Relaxed surfaces of SbBi2 (Pmma)

Miller indices refer to the conventional cell with roughly a = 4.4 Å, b = 9.6 Å, c = 4.8 Å. A slab's termination, or an adsorbate's site, needn't be the most stable one. Unless it was free, the lattice is the bulk crystal's, which may come from another functional.

A (010) slab (8 Bi and 4 Sb atoms), relaxed in r2SCAN+rVV10 with the first 4 atoms held:
12
Lattice="4.4395 0 0 0 4.7218 0 0 0 30.2907" pbc="T T F"
Bi 1.11 1.315 13.458
Bi 3.33 3.407 13.458
Bi 1.11 1.315 16.833
Bi 3.33 3.407 16.833
Bi 1.11 1.33 7.259
Bi 3.33 3.392 7.259
Sb 1.11 0.971 10.261
Sb 3.33 3.751 10.261
Sb 1.11 0.971 20.03
Sb 3.33 3.751 20.03
Bi 1.11 1.33 23.031
Bi 3.33 3.392 23.031

A (021) slab (20 Bi and 10 Sb atoms), relaxed in r2SCAN+rVV10:
30
Lattice="4.4395 0 0 0 13.4683 0 0 0 30.4188" pbc="T T F"
Bi 1.11 13.172 7.342
Sb 3.33 9.561 7.705
Bi 1.11 5.568 8.185
Bi 3.33 1.174 8.798
Sb 1.11 10.803 9.148
Bi 3.33 7.18 9.5
Bi 1.11 3.447 10.481
Sb 3.33 12.813 11.215
Bi 1.11 8.767 11.738
Bi 3.33 4.709 12.169
Sb 1.11 0.724 12.562
Bi 3.33 10.268 13.098
Bi 1.11 6.481 14.011
Sb 3.33 2.684 14.452
Bi 1.11 12.224 14.846
Bi 3.33 7.866 15.573
Sb 1.11 3.938 15.967
Bi 3.33 0.141 16.408
Bi 1.11 9.821 17.321
Sb 3.33 5.898 17.857
Bi 1.11 1.912 18.25
Bi 3.33 11.323 18.681
Sb 1.11 7.277 19.204
Bi 3.33 3.175 19.937
Bi 1.11 12.91 20.919
Sb 3.33 9.287 21.271
Bi 1.11 5.448 21.62
Bi 3.33 1.054 22.234
Sb 1.11 10.529 22.713
Bi 3.33 6.917 23.077

A (011) slab (16 Bi and 8 Sb atoms), relaxed in r2SCAN+rVV10:
24
Lattice="4.4395 0 0 0 10.7009 0 0 0 30.5389" pbc="T T F"
Bi 1.11 4.334 7.081
Sb 3.33 8.288 7.988
Bi 1.11 1.529 8.55
Bi 3.33 5.446 8.815
Sb 1.11 8.973 9.784
Bi 3.33 2.243 10.493
Bi 1.11 6.444 11.382
Sb 3.33 10.412 12.122
Bi 1.11 3.341 13.007
Bi 3.33 7.26 13.279
Sb 1.11 0.493 13.904
Bi 3.33 4.39 14.782
Bi 1.11 8.394 15.757
Sb 3.33 1.591 16.635
Bi 1.11 5.524 17.26
Bi 3.33 9.444 17.532
Sb 1.11 2.373 18.416
Bi 3.33 6.34 19.156
Bi 1.11 10.542 20.046
Sb 3.33 3.811 20.755
Bi 1.11 7.339 21.724
Bi 3.33 0.555 21.989
Sb 1.11 4.497 22.55
Bi 3.33 8.451 23.458

A (031) slab (20 Bi and 10 Sb atoms), relaxed in r2SCAN+rVV10 with the first 12 atoms held:
30
Lattice="4.4395 0 0 0 17.1135 0 0 0 28.7379" pbc="T T F"
Sb 1.11 0.8 12.262
Bi 1.11 12.546 12.385
Bi 1.11 6.744 12.529
Bi 3.33 14.278 13.559
Bi 3.33 8.476 13.703
Sb 3.33 3.108 13.826
Sb 1.11 4.709 14.911
Bi 1.11 16.454 15.035
Bi 1.11 10.652 15.179
Bi 3.33 1.073 16.209
Bi 3.33 12.384 16.353
Sb 3.33 7.017 16.476
Bi 1.11 15.786 7.32
Bi 3.33 0.439 8.394
Sb 3.33 12.206 8.41
Sb 1.11 13.755 9.511
Bi 1.11 8.396 9.73
Bi 1.11 2.793 9.905
Bi 3.33 10.24 10.712
Bi 3.33 4.47 11.115
Sb 3.33 16.323 11.156
Bi 1.11 3.347 17.623
Sb 1.11 8.607 17.582
Bi 1.11 14.691 18.026
Bi 3.33 5.024 18.833
Bi 3.33 16.535 19.008
Sb 3.33 11.175 19.227
Bi 1.11 7.378 20.344
Sb 1.11 12.724 20.328
Bi 3.33 9.145 21.418
